Relaxed structures from a DFT study of these cases:
- GeH4 adsorbed on amorphous Al2O3 with 7.2 OH per nm²
- the reaction GeH4 → GeH3* + H* on amorphous Al2O3 with 7.2 OH per nm²
- the reaction GeH4 → GeH3* + H* (with the H going to the surface's O) on amorphous Al2O3 with 7.2 OH per nm²
- the reaction O-H* + GeH4 → O-GeH3* + H2 on amorphous Al2O3 with 7.2 OH per nm²

They can include metastable forms and reference structures, such as a clean host or a free molecule. Learned potentials proposed many of the starting structures, and made any amorphous part.

A slab (Al36GeH18O61), relaxed in r2SCAN+rVV10 with the first 52 atoms held:
116
Lattice="10.3634 0 0 -0.0736 10.699 0 0 0 30" pbc="T T F"
H 0.559 4.656 6
H 9.607 0.713 6.198
H 5.632 10.403 6.731
O 0.467 5.129 6.828
O 9.748 10.666 6.761
H 9.216 6.821 7.071
O 5.081 10.394 7.52
H 5.85 3.325 7.611
H 1.074 0.032 7.696
O 8.667 6.339 7.703
O 9.895 2.857 7.856
O 7.309 9.059 7.923
O 7.394 1.112 8.008
O 5.21 2.731 8.013
O 2.407 3.369 8.13
Al 9.449 4.684 8.081
Al 1.776 5.05 8.104
O 2.843 6.349 8.106
Al 8.641 10.293 8.097
O 1.708 0.529 8.281
Al 1.059 2.227 8.485
Al 5.694 1.061 8.626
O 7.882 4.029 8.639
O 9.609 8.793 8.656
Al 8.473 2.212 8.85
Al 5.698 9.097 8.78
Al 8.071 7.672 8.858
O 3.776 9.044 9.201
Al 3.864 3.176 9.336
O 0.419 4.942 9.326
O 9.387 0.712 9.424
Al 3.141 7.388 9.432
O 4.031 1.361 9.509
O 6.329 7.542 9.528
Al 2.936 10.63 9.5
O 5.972 10.427 9.972
Al 6.879 4.149 10.114
O 0.801 2.328 10.245
O 5.134 4.168 10.174
Al 10.305 8.272 10.16
O 1.593 7.613 10.329
O 9.011 7.104 10.36
O 7.605 2.534 10.503
O 2.728 4.054 10.619
Al 0.226 0.58 10.739
O 4.096 6.629 10.674
Al 0.954 4.024 10.782
O 1.936 10.629 10.955
O 7.274 5.504 11.122
Al 5.875 6.843 11.183
O 9.971 9.604 11.252
Al 4.009 4.947 11.604
Al 5.877 10.12 11.64
Al 8.895 5.929 11.706
O 10.069 4.555 11.959
Al 8.006 1.817 12.093
Al 1.991 7.278 12.079
O 9.727 1.312 12.207
O 6.367 8.452 12.193
O 4.38 10.55 12.495
O 6.869 0.555 12.584
O 2.479 5.654 12.568
O 5.235 5.975 12.62
O 0.282 7.433 12.668
Al 2.547 10.402 12.682
O 4.49 3.603 12.812
Al 10.104 9.139 12.902
O 2.748 8.533 13.063
O 7.602 3.118 13.18
O 2.297 1.448 13.284
O 8.627 5.93 13.514
O 0.894 10.241 13.525
Al 0.378 1.227 13.723
Al 3.503 2.547 13.798
Al 6.01 3.342 13.812
Al 9.705 4.35 13.835
Al 7.075 8.514 13.871
Al 5.368 0.233 14.033
O 8.823 8.612 13.954
Al 2.259 5.401 14.298
Al 5.143 6.155 14.323
O 0.215 2.89 14.367
O 5.055 1.909 14.498
Al 9.954 7.051 14.457
O 0.56 5.527 14.556
H 1.626 3.343 14.848
O 2.582 3.72 14.802
O 6.5 7.152 14.802
O 6.628 9.989 14.788
O 6.036 4.727 14.934
O 3.5 6.558 14.886
Al 2.853 8.351 14.933
O 3.917 9.968 14.898
O 9.432 0.838 14.96
Al 7.653 5.635 15.101
O 0.99 8.055 15.168
O 8.648 4.162 15.358
Al 8.029 10.662 15.688
Al 9.236 2.514 15.775
O 8.859 6.762 15.945
H 3.942 10.065 15.867
H 2.063 1.035 16.137
H 0.855 8.36 16.074
O 7.594 1.605 16.272
H 8.565 7.606 16.347
O 2.998 8.618 16.692
O 8.412 9.419 16.841
H 6.979 1.867 16.957
O 10.129 2.473 17.261
H 3.035 7.876 17.293
H 3.988 0.73 17.632
Ge 2.544 1.254 17.565
H 8.946 9.65 17.602
H 10.306 3.302 17.705
H 2.583 2.736 17.895
H 1.698 0.477 18.551

A slab (Al36GeH18O61), relaxed in r2SCAN+rVV10 with the first 52 atoms held:
116
Lattice="10.3634 0 0 -0.0736 10.699 0 0 0 30" pbc="T T F"
H 0.559 4.656 6
H 9.607 0.713 6.198
H 5.632 10.403 6.731
O 0.467 5.129 6.828
O 9.748 10.666 6.761
H 9.216 6.821 7.071
O 5.081 10.394 7.52
H 5.85 3.325 7.611
H 1.074 0.032 7.696
O 8.667 6.339 7.703
O 9.895 2.857 7.856
O 7.309 9.059 7.923
O 7.394 1.112 8.008
O 5.21 2.731 8.013
O 2.407 3.369 8.13
Al 9.449 4.684 8.081
Al 1.776 5.05 8.104
O 2.843 6.349 8.106
Al 8.641 10.293 8.097
O 1.708 0.529 8.281
Al 1.059 2.227 8.485
Al 5.694 1.061 8.626
O 7.882 4.029 8.639
O 9.609 8.793 8.656
Al 8.473 2.212 8.85
Al 5.698 9.097 8.78
Al 8.071 7.672 8.858
O 3.776 9.044 9.201
Al 3.864 3.176 9.336
O 0.419 4.942 9.326
O 9.387 0.712 9.424
Al 3.141 7.388 9.432
O 4.031 1.361 9.509
O 6.329 7.542 9.528
Al 2.936 10.63 9.5
O 5.972 10.427 9.972
Al 6.879 4.149 10.114
O 0.801 2.328 10.245
O 5.134 4.168 10.174
Al 10.305 8.272 10.16
O 1.593 7.613 10.329
O 9.011 7.104 10.36
O 7.605 2.534 10.503
O 2.728 4.054 10.619
Al 0.226 0.58 10.739
O 4.096 6.629 10.674
Al 0.954 4.024 10.782
O 1.936 10.629 10.955
O 7.274 5.504 11.122
Al 5.875 6.843 11.183
O 9.971 9.604 11.252
Al 4.009 4.947 11.604
Al 5.887 10.121 11.64
Al 8.893 5.935 11.7
O 10.054 4.546 11.953
Al 8.016 1.817 12.089
Al 1.987 7.267 12.082
O 9.744 1.326 12.218
O 6.373 8.449 12.191
O 4.388 10.537 12.495
O 6.888 0.553 12.576
O 2.477 5.65 12.57
O 5.234 5.972 12.622
O 0.264 7.419 12.659
Al 2.553 10.397 12.684
O 4.514 3.568 12.769
Al 10.098 9.123 12.898
O 2.731 8.534 13.059
O 7.632 3.121 13.183
O 2.308 1.429 13.31
O 8.61 5.927 13.51
O 0.881 10.225 13.535
Al 0.405 1.206 13.719
Al 3.491 2.586 13.829
Al 6.01 3.333 13.782
Al 9.673 4.361 13.809
Al 7.063 8.505 13.87
Al 5.35 0.232 14.038
O 8.815 8.618 13.961
O 0.301 2.917 14.343
Al 2.266 5.356 14.313
Al 5.125 6.143 14.326
O 5.069 1.909 14.496
O 0.546 5.512 14.534
Al 9.954 7.038 14.458
H 1.244 3.252 14.663
O 2.624 3.74 14.795
O 6.488 7.145 14.805
O 6.627 9.991 14.782
O 9.416 0.92 14.949
O 6.043 4.715 14.917
O 3.489 6.572 14.883
Al 2.843 8.338 14.932
O 3.914 9.956 14.898
Al 7.637 5.63 15.091
O 0.975 8.044 15.165
O 8.651 4.139 15.342
Al 8.046 10.649 15.655
Al 9.154 2.515 15.863
O 8.851 6.738 15.942
H 3.927 10.053 15.868
H 0.827 8.386 16.056
H 2.022 1.001 16.151
O 7.592 1.558 16.342
H 8.568 7.583 16.348
O 2.967 8.634 16.692
O 8.49 9.415 16.793
H 6.92 1.783 16.986
O 10.102 2.518 17.3
H 2.988 7.896 17.3
H 4.006 0.747 17.582
Ge 2.553 1.249 17.556
H 0.089 3.349 17.619
H 8.961 9.665 17.589
H 2.579 2.734 17.872
H 1.752 0.47 18.581

A slab (Al36GeH18O61), relaxed in r2SCAN+rVV10 with the first 52 atoms held:
116
Lattice="10.3634 0 0 -0.0736 10.699 0 0 0 30" pbc="T T F"
H 0.559 4.656 6
H 9.607 0.713 6.198
H 5.632 10.403 6.731
O 0.467 5.129 6.828
O 9.748 10.666 6.761
H 9.216 6.821 7.071
O 5.081 10.394 7.52
H 5.85 3.325 7.611
H 1.074 0.032 7.696
O 8.667 6.339 7.703
O 9.895 2.857 7.856
O 7.309 9.059 7.923
O 7.394 1.112 8.008
O 5.21 2.731 8.013
O 2.407 3.369 8.13
Al 9.449 4.684 8.081
Al 1.776 5.05 8.104
O 2.843 6.349 8.106
Al 8.641 10.293 8.097
O 1.708 0.529 8.281
Al 1.059 2.227 8.485
Al 5.694 1.061 8.626
O 7.882 4.029 8.639
O 9.609 8.793 8.656
Al 8.473 2.212 8.85
Al 5.698 9.097 8.78
Al 8.071 7.672 8.858
O 3.776 9.044 9.201
Al 3.864 3.176 9.336
O 0.419 4.942 9.326
O 9.387 0.712 9.424
Al 3.141 7.388 9.432
O 4.031 1.361 9.509
O 6.329 7.542 9.528
Al 2.936 10.63 9.5
O 5.972 10.427 9.972
Al 6.879 4.149 10.114
O 0.801 2.328 10.245
O 5.134 4.168 10.174
Al 10.305 8.272 10.16
O 1.593 7.613 10.329
O 9.011 7.104 10.36
O 7.605 2.534 10.503
O 2.728 4.054 10.619
Al 0.226 0.58 10.739
O 4.096 6.629 10.674
Al 0.954 4.024 10.782
O 1.936 10.629 10.955
O 7.274 5.504 11.122
Al 5.875 6.843 11.183
O 9.971 9.604 11.252
Al 4.009 4.947 11.604
Al 5.889 10.123 11.643
Al 8.89 5.935 11.706
O 10.052 4.545 11.953
Al 8.02 1.817 12.087
Al 1.989 7.266 12.081
O 9.748 1.329 12.21
O 6.371 8.449 12.193
O 4.389 10.534 12.503
O 6.891 0.556 12.576
O 2.476 5.648 12.568
O 5.233 5.973 12.619
O 0.266 7.42 12.661
Al 2.553 10.395 12.687
O 4.517 3.566 12.767
Al 10.093 9.123 12.897
O 2.737 8.531 13.06
O 7.65 3.124 13.186
O 2.308 1.427 13.325
O 8.605 5.923 13.52
O 0.88 10.222 13.531
Al 0.399 1.201 13.712
Al 3.496 2.587 13.83
Al 6.02 3.331 13.777
Al 9.653 4.354 13.81
Al 7.062 8.499 13.874
Al 5.342 0.23 14.047
O 8.812 8.619 13.957
Al 2.264 5.351 14.31
Al 5.133 6.135 14.324
O 0.294 2.91 14.351
O 5.074 1.91 14.495
O 0.543 5.501 14.529
Al 9.96 7.032 14.45
H 1.241 3.25 14.656
O 2.619 3.733 14.798
O 6.487 7.144 14.817
O 6.617 9.987 14.787
O 9.401 0.911 14.92
O 6.046 4.709 14.905
O 3.494 6.561 14.878
Al 2.849 8.328 14.928
O 3.883 9.983 14.91
Al 7.638 5.63 15.136
O 0.989 8.035 15.165
O 8.654 4.136 15.362
Al 8.044 10.647 15.65
Al 9.175 2.504 15.862
O 8.877 6.756 15.936
H 3.89 10.046 15.882
H 0.861 8.312 16.081
H 8.593 7.602 16.342
O 7.615 1.556 16.356
O 2.997 8.6 16.693
O 8.483 9.42 16.798
H 6.99 1.787 17.043
O 10.108 2.46 17.303
H 3.107 7.849 17.274
H 6.784 5.59 17.383
H 0.428 3.108 17.47
H 9.027 9.681 17.544
H 7.098 3.439 18.556
Ge 7.385 4.93 18.628
H 8.875 5.184 18.679
H 6.673 5.521 19.835

A slab (Al36GeH18O61), relaxed in r2SCAN+rVV10 with the first 52 atoms held:
116
Lattice="10.3634 0 0 -0.0736 10.699 0 0 0 30" pbc="T T F"
H 0.559 4.656 6
H 9.607 0.713 6.198
H 5.632 10.403 6.731
O 0.467 5.129 6.828
O 9.748 10.666 6.761
H 9.216 6.821 7.071
O 5.081 10.394 7.52
H 5.85 3.325 7.611
H 1.074 0.032 7.696
O 8.667 6.339 7.703
O 9.895 2.857 7.856
O 7.309 9.059 7.923
O 7.394 1.112 8.008
O 5.21 2.731 8.013
O 2.407 3.369 8.13
Al 9.449 4.684 8.081
Al 1.776 5.05 8.104
O 2.843 6.349 8.106
Al 8.641 10.293 8.097
O 1.708 0.529 8.281
Al 1.059 2.227 8.485
Al 5.694 1.061 8.626
O 7.882 4.029 8.639
O 9.609 8.793 8.656
Al 8.473 2.212 8.85
Al 5.698 9.097 8.78
Al 8.071 7.672 8.858
O 3.776 9.044 9.201
Al 3.864 3.176 9.336
O 0.419 4.942 9.326
O 9.387 0.712 9.424
Al 3.141 7.388 9.432
O 4.031 1.361 9.509
O 6.329 7.542 9.528
Al 2.936 10.63 9.5
O 5.972 10.427 9.972
Al 6.879 4.149 10.114
O 0.801 2.328 10.245
O 5.134 4.168 10.174
Al 10.305 8.272 10.16
O 1.593 7.613 10.329
O 9.011 7.104 10.36
O 7.605 2.534 10.503
O 2.728 4.054 10.619
Al 0.226 0.58 10.739
O 4.096 6.629 10.674
Al 0.954 4.024 10.782
O 1.936 10.629 10.955
O 7.274 5.504 11.122
Al 5.875 6.843 11.183
O 9.971 9.604 11.252
Al 4.009 4.947 11.604
Al 5.886 10.121 11.64
Al 8.893 5.935 11.7
O 10.055 4.546 11.954
Al 8.015 1.817 12.089
Al 1.987 7.267 12.082
O 9.744 1.327 12.218
O 6.372 8.449 12.19
O 4.387 10.536 12.494
O 6.887 0.553 12.576
O 2.477 5.65 12.57
O 5.234 5.972 12.622
O 0.263 7.418 12.658
Al 2.553 10.397 12.684
O 4.513 3.568 12.769
Al 10.098 9.122 12.898
O 2.73 8.535 13.06
O 7.63 3.121 13.183
O 2.307 1.43 13.309
O 8.61 5.927 13.51
O 0.88 10.226 13.535
Al 0.404 1.206 13.719
Al 3.49 2.586 13.83
Al 6.008 3.333 13.782
Al 9.674 4.362 13.81
Al 7.064 8.504 13.87
Al 5.351 0.232 14.036
O 8.815 8.618 13.961
O 0.302 2.917 14.344
Al 2.266 5.357 14.314
Al 5.124 6.143 14.326
O 5.068 1.909 14.496
O 0.546 5.513 14.535
Al 9.953 7.038 14.458
H 1.245 3.252 14.664
O 2.624 3.74 14.796
O 6.488 7.145 14.804
O 6.627 9.99 14.781
O 9.414 0.921 14.948
O 6.042 4.715 14.918
O 3.488 6.573 14.883
Al 2.842 8.339 14.932
O 3.914 9.958 14.896
Al 7.637 5.629 15.091
O 0.973 8.045 15.165
O 8.651 4.139 15.342
Al 8.045 10.649 15.654
Al 9.151 2.514 15.862
O 8.851 6.737 15.942
H 3.925 10.061 15.865
H 0.817 8.405 16.047
H 2.015 1.007 16.147
O 7.589 1.558 16.339
H 8.568 7.582 16.349
O 2.968 8.639 16.691
O 8.493 9.416 16.791
H 6.917 1.783 16.983
O 10.094 2.511 17.302
H 2.961 7.905 17.303
H 4.003 0.737 17.577
Ge 2.547 1.228 17.556
H 0.092 3.338 17.621
H 8.953 9.668 17.593
H 2.561 2.707 17.902
H 1.75 0.425 18.565

A slab (Al36GeH18O61), relaxed in r2SCAN+rVV10 with the first 52 atoms held:
116
Lattice="10.3634 0 0 -0.0736 10.699 0 0 0 30" pbc="T T F"
H 0.559 4.656 6
H 9.607 0.713 6.198
H 5.632 10.403 6.731
O 0.467 5.129 6.828
O 9.748 10.666 6.761
H 9.216 6.821 7.071
O 5.081 10.394 7.52
H 5.85 3.325 7.611
H 1.074 0.032 7.696
O 8.667 6.339 7.703
O 9.895 2.857 7.856
O 7.309 9.059 7.923
O 7.394 1.112 8.008
O 5.21 2.731 8.013
O 2.407 3.369 8.13
Al 9.449 4.684 8.081
Al 1.776 5.05 8.104
O 2.843 6.349 8.106
Al 8.641 10.293 8.097
O 1.708 0.529 8.281
Al 1.059 2.227 8.485
Al 5.694 1.061 8.626
O 7.882 4.029 8.639
O 9.609 8.793 8.656
Al 8.473 2.212 8.85
Al 5.698 9.097 8.78
Al 8.071 7.672 8.858
O 3.776 9.044 9.201
Al 3.864 3.176 9.336
O 0.419 4.942 9.326
O 9.387 0.712 9.424
Al 3.141 7.388 9.432
O 4.031 1.361 9.509
O 6.329 7.542 9.528
Al 2.936 10.63 9.5
O 5.972 10.427 9.972
Al 6.879 4.149 10.114
O 0.801 2.328 10.245
O 5.134 4.168 10.174
Al 10.305 8.272 10.16
O 1.593 7.613 10.329
O 9.011 7.104 10.36
O 7.605 2.534 10.503
O 2.728 4.054 10.619
Al 0.226 0.58 10.739
O 4.096 6.629 10.674
Al 0.954 4.024 10.782
O 1.936 10.629 10.955
O 7.274 5.504 11.122
Al 5.875 6.843 11.183
O 9.971 9.604 11.252
Al 4.009 4.947 11.604
Al 5.886 10.121 11.64
Al 8.893 5.935 11.7
O 10.054 4.546 11.953
Al 8.016 1.817 12.089
Al 1.987 7.267 12.082
O 9.744 1.325 12.219
O 6.373 8.449 12.191
O 4.388 10.537 12.494
O 6.887 0.555 12.576
O 2.477 5.65 12.57
O 5.234 5.973 12.622
O 0.263 7.418 12.658
Al 2.554 10.397 12.684
O 4.515 3.568 12.768
Al 10.098 9.122 12.898
O 2.73 8.535 13.059
O 7.633 3.122 13.183
O 2.308 1.429 13.31
O 8.61 5.927 13.51
O 0.881 10.225 13.535
Al 0.405 1.205 13.721
Al 3.491 2.586 13.829
Al 6.01 3.334 13.781
Al 9.672 4.36 13.808
Al 7.064 8.505 13.871
Al 5.352 0.233 14.036
O 8.816 8.617 13.961
O 0.301 2.917 14.343
Al 2.266 5.356 14.313
Al 5.125 6.143 14.326
O 5.07 1.909 14.496
O 0.545 5.512 14.534
Al 9.954 7.037 14.458
H 1.243 3.252 14.663
O 2.625 3.74 14.794
O 6.488 7.146 14.805
O 6.629 9.992 14.781
O 6.042 4.716 14.917
O 3.489 6.572 14.883
Al 2.843 8.339 14.932
O 3.917 9.956 14.897
O 9.418 0.919 14.954
Al 7.637 5.63 15.091
O 0.975 8.043 15.165
O 8.65 4.14 15.343
Al 8.044 10.65 15.657
Al 9.153 2.515 15.863
O 8.851 6.738 15.942
H 3.93 10.052 15.866
H 2.001 0.995 16.143
H 0.826 8.389 16.054
O 7.589 1.561 16.338
H 8.568 7.584 16.348
O 2.968 8.637 16.692
O 8.485 9.415 16.795
H 6.905 1.792 16.965
O 10.101 2.517 17.301
H 2.984 7.9 17.301
Ge 2.541 1.261 17.541
H 3.995 0.763 17.564
H 0.075 3.349 17.629
H 8.953 9.663 17.594
H 2.566 2.75 17.841
H 1.75 0.491 18.58

A slab (Al36GeH18O61), relaxed in r2SCAN+rVV10 with the first 52 atoms held:
116
Lattice="10.3634 0 0 -0.0736 10.699 0 0 0 30" pbc="T T F"
H 0.559 4.656 6
H 9.607 0.713 6.198
H 5.632 10.403 6.731
O 0.467 5.129 6.828
O 9.748 10.666 6.761
H 9.216 6.821 7.071
O 5.081 10.394 7.52
H 5.85 3.325 7.611
H 1.074 0.032 7.696
O 8.667 6.339 7.703
O 9.895 2.857 7.856
O 7.309 9.059 7.923
O 7.394 1.112 8.008
O 5.21 2.731 8.013
O 2.407 3.369 8.13
Al 9.449 4.684 8.081
Al 1.776 5.05 8.104
O 2.843 6.349 8.106
Al 8.641 10.293 8.097
O 1.708 0.529 8.281
Al 1.059 2.227 8.485
Al 5.694 1.061 8.626
O 7.882 4.029 8.639
O 9.609 8.793 8.656
Al 8.473 2.212 8.85
Al 5.698 9.097 8.78
Al 8.071 7.672 8.858
O 3.776 9.044 9.201
Al 3.864 3.176 9.336
O 0.419 4.942 9.326
O 9.387 0.712 9.424
Al 3.141 7.388 9.432
O 4.031 1.361 9.509
O 6.329 7.542 9.528
Al 2.936 10.63 9.5
O 5.972 10.427 9.972
Al 6.879 4.149 10.114
O 0.801 2.328 10.245
O 5.134 4.168 10.174
Al 10.305 8.272 10.16
O 1.593 7.613 10.329
O 9.011 7.104 10.36
O 7.605 2.534 10.503
O 2.728 4.054 10.619
Al 0.226 0.58 10.739
O 4.096 6.629 10.674
Al 0.954 4.024 10.782
O 1.936 10.629 10.955
O 7.274 5.504 11.122
Al 5.875 6.843 11.183
O 9.971 9.604 11.252
Al 4.009 4.947 11.604
Al 5.879 10.121 11.642
Al 8.892 5.929 11.71
O 10.068 4.556 11.958
Al 8.008 1.816 12.092
Al 1.993 7.278 12.079
O 9.729 1.313 12.203
O 6.367 8.451 12.196
O 4.381 10.546 12.501
O 6.871 0.556 12.583
O 2.478 5.652 12.565
O 5.236 5.974 12.617
O 0.285 7.437 12.673
Al 2.546 10.4 12.686
O 4.492 3.6 12.806
Al 10.099 9.141 12.901
O 2.752 8.531 13.066
O 7.612 3.119 13.177
O 2.3 1.443 13.299
O 8.626 5.93 13.521
O 0.891 10.24 13.524
Al 0.373 1.226 13.72
Al 3.506 2.549 13.797
Al 6.016 3.339 13.802
Al 9.697 4.348 13.836
Al 7.073 8.51 13.875
Al 5.359 0.233 14.039
O 8.821 8.615 13.954
Al 2.259 5.394 14.295
Al 5.148 6.151 14.319
O 0.22 2.89 14.365
O 5.059 1.912 14.497
Al 9.961 7.05 14.454
O 0.561 5.523 14.554
H 1.615 3.338 14.83
O 2.579 3.714 14.804
O 6.5 7.15 14.812
O 6.617 9.986 14.791
O 9.42 0.838 14.942
O 6.037 4.72 14.922
O 3.503 6.549 14.877
Al 2.86 8.343 14.932
O 3.886 9.999 14.909
Al 7.656 5.635 15.133
O 1.004 8.051 15.176
O 8.652 4.158 15.363
Al 8.025 10.662 15.684
Al 9.244 2.51 15.782
O 8.879 6.774 15.945
H 3.912 10.061 15.881
H 0.875 8.314 16.096
O 7.604 1.604 16.283
H 8.58 7.617 16.348
O 3.05 8.579 16.691
O 8.401 9.421 16.842
H 7.021 1.874 16.993
O 10.134 2.44 17.261
H 3.137 7.822 17.268
H 7.057 5.517 17.497
H 4.572 5.623 17.459
H 0.126 3.243 17.639
H 8.956 9.655 17.587
H 5.718 3.439 17.775
Ge 5.772 4.928 18.079
H 5.796 5.151 19.583

A slab (Al36GeH18O61), relaxed in r2SCAN+rVV10 with the first 52 atoms held:
116
Lattice="10.3634 0 0 -0.0736 10.699 0 0 0 30" pbc="T T F"
H 0.559 4.656 6
H 9.607 0.713 6.198
H 5.632 10.403 6.731
O 0.467 5.129 6.828
O 9.748 10.666 6.761
H 9.216 6.821 7.071
O 5.081 10.394 7.52
H 5.85 3.325 7.611
H 1.074 0.032 7.696
O 8.667 6.339 7.703
O 9.895 2.857 7.856
O 7.309 9.059 7.923
O 7.394 1.112 8.008
O 5.21 2.731 8.013
O 2.407 3.369 8.13
Al 9.449 4.684 8.081
Al 1.776 5.05 8.104
O 2.843 6.349 8.106
Al 8.641 10.293 8.097
O 1.708 0.529 8.281
Al 1.059 2.227 8.485
Al 5.694 1.061 8.626
O 7.882 4.029 8.639
O 9.609 8.793 8.656
Al 8.473 2.212 8.85
Al 5.698 9.097 8.78
Al 8.071 7.672 8.858
O 3.776 9.044 9.201
Al 3.864 3.176 9.336
O 0.419 4.942 9.326
O 9.387 0.712 9.424
Al 3.141 7.388 9.432
O 4.031 1.361 9.509
O 6.329 7.542 9.528
Al 2.936 10.63 9.5
O 5.972 10.427 9.972
Al 6.879 4.149 10.114
O 0.801 2.328 10.245
O 5.134 4.168 10.174
Al 10.305 8.272 10.16
O 1.593 7.613 10.329
O 9.011 7.104 10.36
O 7.605 2.534 10.503
O 2.728 4.054 10.619
Al 0.226 0.58 10.739
O 4.096 6.629 10.674
Al 0.954 4.024 10.782
O 1.936 10.629 10.955
O 7.274 5.504 11.122
Al 5.875 6.843 11.183
O 9.971 9.604 11.252
Al 4.009 4.947 11.604
Al 5.921 10.119 11.647
Al 8.89 5.933 11.701
O 10.038 4.536 11.946
Al 8.041 1.832 12.084
Al 2.012 7.271 12.07
O 9.756 1.324 12.215
O 6.393 8.431 12.203
O 4.408 10.533 12.486
O 6.908 0.577 12.574
O 2.468 5.648 12.57
O 5.236 5.972 12.626
O 0.297 7.452 12.647
O 4.529 3.546 12.743
Al 2.57 10.398 12.677
Al 10.106 9.14 12.902
O 2.77 8.536 13.036
O 7.699 3.142 13.211
O 2.316 1.438 13.32
O 8.645 6.002 13.494
O 0.905 10.232 13.517
Al 0.43 1.215 13.701
Al 3.502 2.598 13.833
Al 6.028 3.327 13.754
Al 9.523 4.385 13.819
Al 7.072 8.401 13.89
Al 5.345 0.216 14.033
O 8.829 8.646 14.007
O 0.221 2.925 14.347
Al 2.245 5.346 14.313
Al 5.143 6.106 14.334
Al 9.969 7.014 14.361
O 5.092 1.898 14.487
O 0.519 5.49 14.568
H 1.144 3.274 14.664
O 6.609 9.934 14.742
O 2.605 3.732 14.783
O 9.472 0.861 14.948
O 5.944 4.634 14.933
O 3.494 6.559 14.866
O 6.51 7.082 14.899
Al 2.863 8.319 14.896
O 3.877 9.99 14.892
O 1.001 8.049 15.099
O 8.612 4.146 15.423
Al 8.07 10.578 15.55
Al 7.402 5.492 15.668
Al 9.169 2.482 15.836
H 3.867 10.046 15.865
H 0.872 8.371 16
O 9.037 6.878 16.072
O 7.615 1.472 16.296
H 8.704 7.82 16.318
H 6.788 1.781 16.668
O 2.978 8.599 16.669
O 8.522 9.332 16.72
H 7.092 5.582 17.235
H 3.197 7.852 17.225
O 10.124 2.614 17.262
H 9.871 4.759 17.643
H 0.891 6.91 17.552
H 8.231 9.424 17.629
H 0.182 1.855 17.663
Ge 9.878 6.264 17.652
H 9.047 6.955 18.72

A slab (Al36GeH18O61), relaxed in r2SCAN+rVV10 with the first 52 atoms held:
116
Lattice="10.3634 0 0 -0.0736 10.699 0 0 0 30" pbc="T T F"
H 0.559 4.656 6
H 9.607 0.713 6.198
H 5.632 10.403 6.731
O 0.467 5.129 6.828
O 9.748 10.666 6.761
H 9.216 6.821 7.071
O 5.081 10.394 7.52
H 5.85 3.325 7.611
H 1.074 0.032 7.696
O 8.667 6.339 7.703
O 9.895 2.857 7.856
O 7.309 9.059 7.923
O 7.394 1.112 8.008
O 5.21 2.731 8.013
O 2.407 3.369 8.13
Al 9.449 4.684 8.081
Al 1.776 5.05 8.104
O 2.843 6.349 8.106
Al 8.641 10.293 8.097
O 1.708 0.529 8.281
Al 1.059 2.227 8.485
Al 5.694 1.061 8.626
O 7.882 4.029 8.639
O 9.609 8.793 8.656
Al 8.473 2.212 8.85
Al 5.698 9.097 8.78
Al 8.071 7.672 8.858
O 3.776 9.044 9.201
Al 3.864 3.176 9.336
O 0.419 4.942 9.326
O 9.387 0.712 9.424
Al 3.141 7.388 9.432
O 4.031 1.361 9.509
O 6.329 7.542 9.528
Al 2.936 10.63 9.5
O 5.972 10.427 9.972
Al 6.879 4.149 10.114
O 0.801 2.328 10.245
O 5.134 4.168 10.174
Al 10.305 8.272 10.16
O 1.593 7.613 10.329
O 9.011 7.104 10.36
O 7.605 2.534 10.503
O 2.728 4.054 10.619
Al 0.226 0.58 10.739
O 4.096 6.629 10.674
Al 0.954 4.024 10.782
O 1.936 10.629 10.955
O 7.274 5.504 11.122
Al 5.875 6.843 11.183
O 9.971 9.604 11.252
Al 4.009 4.947 11.604
Al 8.893 5.941 11.706
Al 5.895 10.145 11.652
O 10.03 4.519 11.916
Al 8.039 1.84 12.101
Al 1.989 7.263 12.071
O 9.736 1.302 12.205
O 6.361 8.46 12.203
O 4.387 10.557 12.512
O 6.866 0.62 12.578
O 2.452 5.629 12.563
O 5.229 5.971 12.615
O 0.277 7.414 12.647
Al 2.552 10.384 12.682
O 4.523 3.581 12.797
Al 10.099 9.113 12.904
O 2.759 8.517 13.046
O 2.294 1.443 13.334
O 7.745 3.142 13.295
O 8.616 5.92 13.483
O 0.904 10.216 13.502
Al 0.388 1.2 13.711
Al 9.53 4.312 13.747
Al 3.53 2.541 13.799
Al 6.052 3.348 13.805
Al 7.055 8.456 13.886
O 8.804 8.602 13.952
Al 5.346 0.216 14.067
O 0.05 2.857 14.345
Al 2.19 5.385 14.294
Al 5.128 6.121 14.317
Al 9.884 6.971 14.407
O 5.092 1.911 14.503
O 0.481 5.429 14.546
O 2.596 3.711 14.81
O 6.632 9.978 14.771
O 6.018 4.696 14.926
O 3.469 6.515 14.857
O 6.413 7.173 14.883
Al 2.835 8.302 14.91
O 3.885 9.976 14.912
O 9.499 0.703 14.984
H 1.699 3.331 14.998
O 0.981 7.966 15.121
O 8.669 4.22 15.601
Al 7.379 5.732 15.723
Al 8.057 10.564 15.679
Al 9.32 2.36 15.768
H 3.878 9.993 15.888
O 8.892 6.791 15.958
H 0.886 8.141 16.068
H 9.366 4.586 16.178
O 7.72 1.549 16.325
H 8.689 7.647 16.405
O 2.969 8.554 16.671
H 7.055 1.91 16.916
O 8.382 9.338 16.861
O 0.021 2.671 17.084
H 3.277 7.841 17.231
H 8.778 9.543 17.708
H 10.254 2.425 17.997
Ge 6.491 5.425 18.013
H 4.999 5.792 18.167
H 6.481 3.914 18.377
H 7.159 6.07 19.237
